Relaxed structures from a DFT study of gaseous Te(OH); name: hydroxotellurium

They can include metastable forms and fragments. An ion may have rearranged or come apart. Learned potentials proposed many of the starting structures.

The neutral form of Te(OH) (1 H, 1 O and 1 Te atoms, doublet), relaxed in ωB97X-D3(BJ):
3
pbc="F F F"
Te 0.174 -0.494 1.337
O -0.399 -0.063 -0.474
H 0.225 0.558 -0.863

The cation of Te(OH) (1 H, 1 O and 1 Te atoms, charge +1, triplet), relaxed in ωB97X-D3(BJ):
3
pbc="F F F"
Te 0.616 1.223 0.431
O -0.34 -0.157 -0.385
H -0.276 -1.066 -0.046

The anion of Te(OH) (1 H, 1 O and 1 Te atoms, charge -1, singlet), relaxed in ωB97X-D3(BJ):
3
pbc="F F F"
Te 0.191 0.205 1.455
O 0.34 -0.208 -0.557
H -0.531 0.003 -0.897
